Relaxed structures: amorphous B67Si33 oxide

A learned potential made each cell by melting and quenching, and DFT then relaxed it at 0 K.

A cell of the glass, with its volume free (24 B, 60 O and 12 Si atoms), relaxed in r2SCAN+rVV10:
96
Lattice="11.04 0 0 0 11.04 0 0 0 11.04" pbc="T T T"
O 10.63 2.942 0.073
O 2.034 7.72 0.142
B 6.192 5.483 0.223
B 1.921 6.363 0.319
B 5.738 3.135 0.409
O 6.597 4.216 0.502
O 6.825 6.554 0.797
Si 1.018 8.832 0.758
O 1.746 10.281 0.788
O 0.837 5.884 1.005
Si 6.004 7.943 1.105
B 10.054 3.158 1.306
O 8.479 0.121 1.502
O 3.844 0.718 1.473
O 5.521 2.421 1.545
O 9.067 2.385 1.825
B 0.718 4.762 1.765
Si 2.356 0.204 1.922
O 6.98 8.952 1.9
B 4.362 1.872 2.01
O 10.515 4.225 2.013
O 4.787 7.571 2.14
O 1.443 1.537 2.182
B 8.934 1.123 2.314
O 1.824 4.191 2.315
O 0.597 8.427 2.26
O 3.689 2.521 3.026
Si 2.079 2.777 3.062
O 8.989 7.871 3.143
O 2.46 10.457 3.319
B 0.69 7.77 3.439
Si 7.596 8.663 3.368
O 9.296 0.851 3.609
B 9.554 6.764 3.69
O 10.92 6.696 3.76
Si 4.938 7.521 3.78
O 8.736 5.815 4.248
O 6.498 7.773 4.163
O 7.936 10.018 4.159
O 4.401 6.081 4.304
O 1.594 8.15 4.386
O 4.125 8.771 4.413
B 9.054 10.775 4.362
O 1.458 2.795 4.524
Si 2.654 9.392 4.494
O 9.969 10.395 5.315
B 8.823 5.282 5.486
B 4.145 5.734 5.615
B 1.118 2.844 5.84
O 3.783 4.469 5.928
O 2.315 10.145 5.891
O 10.061 5.155 6.118
O 10.895 2.486 6.214
O 7.721 4.887 6.177
O 4.29 6.751 6.519
B 10.829 6.112 6.62
B 10.264 10.81 6.574
O 2.001 3.17 6.809
O 10.559 7.492 6.761
B 1.457 9.677 6.841
B 3.282 3.627 6.883
O 1.096 6.054 7.128
O 9.457 0.66 7.242
B 0.87 7.437 7.187
O 0.344 10.353 7.217
O 1.726 8.437 7.421
Si 10.049 2.15 7.549
Si 7.851 4.415 7.743
O 8.789 3.114 7.803
O 4.009 3.111 7.907
B 4.199 6.96 7.858
O 5.921 1.369 8.344
O 6.405 4.015 8.299
O 4.699 8.125 8.349
O 8.468 5.617 8.635
Si 5.365 2.847 8.702
O 3.602 6.04 8.68
O 6.291 10.125 8.708
O 10.944 2.231 8.897
O 7.164 7.584 8.874
B 6.469 0.373 9.099
B 8.316 6.896 9.099
Si 5.967 8.628 9.197
O 9.392 7.417 9.775
B 3.875 5.782 9.992
O 7.188 0.708 10.232
B 10.456 1.986 10.151
O 5.057 2.864 10.296
O 9.81 0.809 10.388
O 5.165 5.744 10.4
B 9.553 8.632 10.374
O 8.526 9.531 10.443
O 5.548 8.637 10.772
Si 8.498 0.044 10.921
O 2.862 5.519 10.871
O 10.755 8.981 10.893

A cell of the glass, with its volume free (26 B, 65 O and 13 Si atoms), relaxed in r2SCAN+rVV10:
104
Lattice="11.147 0 0 0 11.147 0 0 0 11.147" pbc="T T T"
O 1.377 4.127 0.043
O 10.782 8.84 0.022
O 8.651 7.367 0.145
O 8.693 2.072 0.254
O 11.052 2.265 0.296
O 11.007 6.253 0.439
O 2.733 7.232 0.431
B 1.112 2.899 0.549
B 9.828 2.717 0.683
O 4.779 1.312 0.833
Si 10.133 7.553 0.789
O 4.939 8.015 1.037
B 7.104 9.795 1.014
O 6.881 11.101 1.224
O 2.029 2.287 1.366
B 3.712 7.526 1.359
O 9.753 3.811 1.494
O 1.337 11.138 1.463
B 6.066 7.799 1.794
Si 5.799 0.854 2.001
B 1.847 1.104 2.041
O 6.912 8.855 2.003
O 6.402 6.563 2.239
O 10.204 7.749 2.401
B 0.646 10.342 2.368
B 8.877 4.239 2.465
O 8.503 5.532 2.48
O 6.623 2.084 2.66
O 3.403 7.283 2.657
O 1.166 9.147 2.726
O 3.095 4.99 2.785
B 2.54 6.233 2.901
O 10.588 10.782 2.893
B 7.487 6.259 3.029
B 7.915 2.122 3.086
O 5.052 0.104 3.22
O 8.653 0.963 3.172
O 1.238 6.473 3.197
B 10.013 0.818 3.273
Si 0.392 7.852 3.344
O 2.028 1.046 3.426
O 8.4 3.363 3.394
B 2.895 3.866 3.506
O 10.738 1.877 3.751
O 3.975 3.046 3.804
O 1.639 3.562 3.994
Si 1.103 2.062 4.302
O 7.571 6.72 4.308
B 5.434 0.3 4.531
O 5.285 6.77 4.895
O 0.192 8.061 4.918
B 4.229 2.486 5.028
B 6.566 7.256 5.068
O 6.294 10.565 5.116
O 5.005 1.382 5.242
O 3.327 5.651 5.641
O 1.122 1.755 5.88
B 4.371 6.535 5.873
O 6.88 8.188 5.999
O 3.708 3.057 6.158
B 0.198 8.554 6.183
Si 6.589 9.707 6.457
Si 3.029 4.429 6.688
O 10.139 8.928 6.69
O 1.443 4.162 6.914
O 1.38 8.661 6.9
O 4.546 7.04 7.134
Si 0.899 2.652 7.221
O 7.898 10.184 7.266
O 5.314 9.848 7.412
O 10.214 0.27 7.452
O 10.484 2.609 7.666
Si 9.439 9.995 7.662
O 3.401 0.538 7.859
B 9.795 1.463 7.978
O 3.83 4.731 8.061
B 1.724 9.057 8.178
Si 4.696 6.053 8.416
Si 4.188 10.366 8.414
O 1.774 2.13 8.471
O 6.276 5.679 8.538
O 3.045 9.228 8.51
B 3.011 1.584 8.653
O 8.664 6.002 8.726
O 8.705 1.447 8.792
B 7.365 6.421 8.894
O 0.836 9.258 9.189
O 9.615 9.495 9.209
B 9.191 4.862 9.27
O 7.161 7.658 9.448
O 10.547 4.782 9.496
O 8.305 3.88 9.614
O 3.786 2.052 9.679
O 1.739 6.192 9.7
O 4.097 6.706 9.75
B 10.796 9.198 9.846
O 4.888 10.854 9.813
O 6.437 1.951 10.002
Si 8.002 2.328 9.952
B 2.858 6.72 10.321
Si 5.019 1.243 10.373
Si 0.569 5.341 10.472
B 7.826 8.167 10.529
O 7.503 9.431 10.918

A cell of the glass, with its volume free (26 B, 65 O and 13 Si atoms), relaxed in r2SCAN+rVV10:
104
Lattice="11.4905 0 0 0 11.4905 0 0 0 11.4905" pbc="T T T"
O 9.676 9.789 0.027
O 3.922 6.922 0.092
O 2.535 11.443 0.058
O 8.345 1.026 0.262
O 8.409 7.758 1.156
O 1.828 8.491 1.212
O 10.305 2.396 1.262
B 4.603 7.096 1.271
Si 0.541 7.5 1.262
O 5.869 7.582 1.272
O 4.771 0.497 1.39
Si 9.439 8.964 1.396
Si 8.744 1.962 1.514
O 7.815 3.272 1.626
O 0.813 3.971 1.932
O 10.823 8.337 1.939
O 4.006 9.828 1.856
O 1.184 1.31 2.016
O 7.251 5.524 1.976
Si 7.21 7.132 2.047
Si 0.127 2.531 2.201
O 0.906 6.296 2.262
B 4.525 11.031 2.317
B 7.904 4.413 2.369
Si 2.56 9.328 2.384
B 0.839 0.074 2.499
O 4.015 6.717 2.452
O 8.809 9.962 2.506
O 11.007 11.286 2.684
B 0.748 5.058 2.778
O 8.668 1.06 2.851
O 1.747 10.63 2.851
Si 9.516 11.225 3.234
O 8.716 4.467 3.484
B 3.686 7.293 3.645
O 7.354 7.665 3.582
O 2.833 8.387 3.685
O 4.687 11.277 3.66
O 11.153 2.465 3.758
O 0.525 4.892 4.132
O 5.692 9.228 4.106
B 6.952 8.756 4.305
B 8.752 3.72 4.624
B 5.012 10.329 4.595
O 4.159 6.826 4.837
O 9.434 11.042 4.834
O 7.75 2.834 4.888
Si 11.341 3.615 4.891
O 7.777 9.403 5.204
B 8.173 10.713 5.304
O 9.844 3.891 5.455
O 7.359 0.228 5.733
O 4.667 10.464 5.902
B 3.763 7.487 5.98
Si 7.454 1.814 6.117
O 0.768 3.038 6.078
O 2.464 7.343 6.382
O 6.016 2.179 6.747
O 4.632 8.228 6.734
B 1.681 8.237 7.035
B 4.72 9.581 6.963
O 1.02 0.589 7.147
O 2.02 9.583 7.1
O 8.64 2.018 7.185
Si 0.801 2.173 7.44
O 0.545 7.765 7.628
Si 1.141 10.68 7.939
B 5.814 2.769 7.954
O 4.921 10.096 8.209
O 10.951 2.337 8.296
O 2.029 2.781 8.327
O 6.604 3.837 8.34
O 11.226 9.91 8.289
Si 9.403 2.751 8.392
B 11.227 8.53 8.43
O 9.336 4.357 8.566
B 2.228 4.032 8.748
O 4.905 2.254 8.821
O 1.37 5.153 8.818
O 3.419 4.626 9.218
B 2.567 5.759 9.248
O 1.891 10.986 9.345
O 10.474 7.924 9.371
O 2.855 7.041 9.501
B 4.656 9.977 9.544
B 8.913 5.113 9.634
B 6.652 4.201 9.675
O 8.732 2.158 9.751
B 4.876 2.707 10.122
O 7.63 5.051 10.111
O 4.259 8.824 10.168
O 10.049 0.266 10.25
O 9.802 5.874 10.332
B 10.648 6.92 10.294
O 4.854 11.087 10.325
B 3.732 7.609 10.422
B 9.032 1.118 10.567
O 5.756 3.672 10.559
B 1.585 11.023 10.679
O 4.056 2.062 10.993
B 10.532 10.691 10.967
O 0.388 10.588 11.186
O 0.134 7.046 11.261
Si 4.065 0.503 11.407

A cell of the glass, with its volume free (24 B, 60 O and 12 Si atoms), relaxed in r2SCAN+rVV10:
96
Lattice="11.1694 0 0 0 11.1694 0 0 0 11.1694" pbc="T T T"
O 7.073 0.898 0.014
B 8.896 8.599 0.062
Si 4.124 6.795 0.465
O 1.068 8.911 0.658
B 7.169 1.814 0.809
O 9.593 9.489 0.777
B 1.241 1.039 0.885
O 0.192 0.164 1.046
B 2.684 4.536 1.051
O 6.915 6.09 1.105
O 3.158 5.786 1.309
Si 11.069 9.774 1.38
O 5.039 7.521 1.598
O 7.331 2.802 1.671
O 2.185 1.121 1.882
O 1.763 3.936 1.858
B 6.237 6.956 1.954
B 6.616 3.032 2.846
O 10.984 9.283 2.919
O 5.476 2.311 3.024
B 1.65 3.941 3.223
O 0.332 6.695 3.199
O 6.718 7.163 3.202
O 9.014 7.635 3.311
Si 2.003 1.285 3.479
O 7.07 3.947 3.727
Si 10.561 7.93 3.697
B 1.507 6.351 3.806
B 7.943 6.939 3.776
O 1.425 2.759 3.857
O 0.905 0.263 4.047
O 1.838 5.048 3.965
O 3.451 1.094 4.172
Si 4.697 2.072 4.446
O 2.294 7.324 4.356
O 8.044 6.078 4.832
O 4.158 3.491 4.979
O 9.977 0.253 5.138
B 3.458 7.238 5.082
B 0.165 0.367 5.181
Si 7.393 4.634 5.169
O 4.108 8.416 5.246
O 10.732 8.053 5.31
O 5.795 1.452 5.466
O 5.373 10.317 5.461
O 3.929 6.078 5.59
B 6.241 0.169 5.674
O 8.46 3.719 5.93
B 4.943 9.151 6.003
O 7.525 11.085 6.009
Si 4.48 4.656 6.066
O 6.097 4.768 6.131
O 10.855 5.795 6.096
B 11.128 7.131 6.244
O 0.791 0.68 6.37
Si 9.032 0.235 6.467
B 0.263 4.764 6.817
O 1.617 4.788 6.995
O 1.405 9.684 7.035
O 9.148 1.6 7.295
Si 9.166 3.205 7.289
O 10.696 3.723 7.28
O 5.306 8.771 7.288
B 1.414 11.043 7.262
O 0.646 7.476 7.376
O 9.541 10.161 7.379
O 3.827 4.198 7.488
B 2.486 4.113 7.809
B 1.119 8.647 7.873
B 8.847 9.386 8.25
O 2.012 0.44 8.336
O 9.182 8.061 8.335
B 5.165 9.525 8.412
O 4.421 10.669 8.351
O 8.356 3.664 8.616
O 2.028 3.426 8.891
O 9.16 5.829 8.969
O 7.823 9.916 8.971
O 1.287 8.707 9.225
Si 3.291 0.163 9.293
B 8.255 4.847 9.281
B 9.268 7.134 9.335
O 5.7 9.131 9.615
O 3.717 1.602 9.877
B 7.012 9.297 9.912
Si 2.546 2.675 10.225
O 7.256 5.027 10.18
O 2.871 10.354 10.516
O 5.166 6.014 10.649
O 9.493 7.514 10.63
Si 2.096 8.93 10.595
O 3.191 7.766 10.774
O 1.334 1.833 10.939
B 6.459 5.725 11.019
O 7.534 8.768 11.047
O 3.16 3.845 11.153

A cell of the glass, with its volume free (24 B, 60 O and 12 Si atoms), relaxed in r2SCAN+rVV10:
96
Lattice="11.0807 0 0 0 11.0807 0 0 0 11.0807" pbc="T T T"
O 1.375 3.316 0.091
Si 0.234 4.462 0.121
O 6.695 10.681 0.284
B 8.583 6.578 0.738
O 3.67 7.53 0.66
O 3.84 3.148 0.836
B 5.724 0.285 0.949
O 5.65 1.645 0.855
O 9.988 3.969 0.877
O 0.835 5.754 0.94
O 9.125 7.816 1.01
B 4.794 2.471 1.528
O 8.53 5.645 1.733
O 4.834 10.672 1.72
O 0.305 8.956 1.787
B 9.247 4.497 1.911
B 3.544 7.21 1.973
B 1.503 5.684 2.137
B 1.151 9.958 2.161
Si 9.952 8.406 2.263
O 2.487 9.665 2.293
O 0.681 0.138 2.372
O 2.469 6.57 2.503
O 4.624 7.398 2.781
O 4.883 2.617 2.886
Si 3.792 10.42 2.918
O 1.262 4.638 2.992
O 10.64 2.035 3.108
O 9.248 3.949 3.15
O 9.146 9.513 3.209
B 0.141 0.842 3.411
O 3.302 0.69 3.644
O 10.157 7.404 3.581
B 5.132 8.235 3.71
B 10.123 3.102 3.768
O 4.539 9.448 3.987
Si 3.865 2.153 4.061
B 2.014 4.37 4.128
O 2.63 3.163 4.208
O 6.3 7.859 4.308
Si 9.516 8.593 4.552
O 0.165 0.357 4.685
O 10.471 3.372 5.081
O 2.116 5.3 5.105
B 0.479 10.291 5.349
O 4.713 1.996 5.435
B 6.942 8.172 5.458
O 8.305 8.19 5.51
O 10.648 9.272 5.476
O 8.285 3.973 5.867
O 1.702 10.147 5.929
B 9.631 3.8 6.068
O 2.431 7.605 6.324
Si 2.265 6.01 6.528
O 6.24 8.42 6.609
B 4.294 1.766 6.721
B 7.458 3.415 6.793
O 2.996 2.061 7.049
O 7.607 2.08 7.042
Si 2.199 9.05 7.023
O 7.08 10.613 7.075
O 10.069 4.007 7.346
O 3.536 5.371 7.334
O 0.957 5.726 7.443
B 6.369 9.496 7.421
O 6.501 4.125 7.471
O 5.146 1.272 7.649
O 3.587 9.66 7.59
Si 6.731 0.963 7.803
B 2.464 2.463 8.235
O 1.306 3.182 8.201
Si 0.298 4.436 8.165
B 6.621 5.245 8.243
O 1.07 8.942 8.17
O 7.753 5.999 8.285
O 5.695 9.525 8.628
B 4.34 9.592 8.732
Si 3.967 5.695 8.868
O 5.559 5.616 9.021
O 8.443 8.107 9.055
O 3.465 7.196 9.16
B 8.119 6.822 9.324
O 7.021 0.918 9.387
O 3.078 2.215 9.448
B 0.652 8.773 9.458
B 9.141 9.143 9.632
O 10.97 4.878 9.672
O 10.473 9.066 9.813
O 3.23 4.759 9.955
O 3.785 9.572 9.991
O 8.53 10.298 9.954
B 7.391 10.982 10.228
Si 3.086 8.164 10.405
O 1.491 8.356 10.453
Si 2.897 3.324 10.629
O 8.124 6.265 10.58
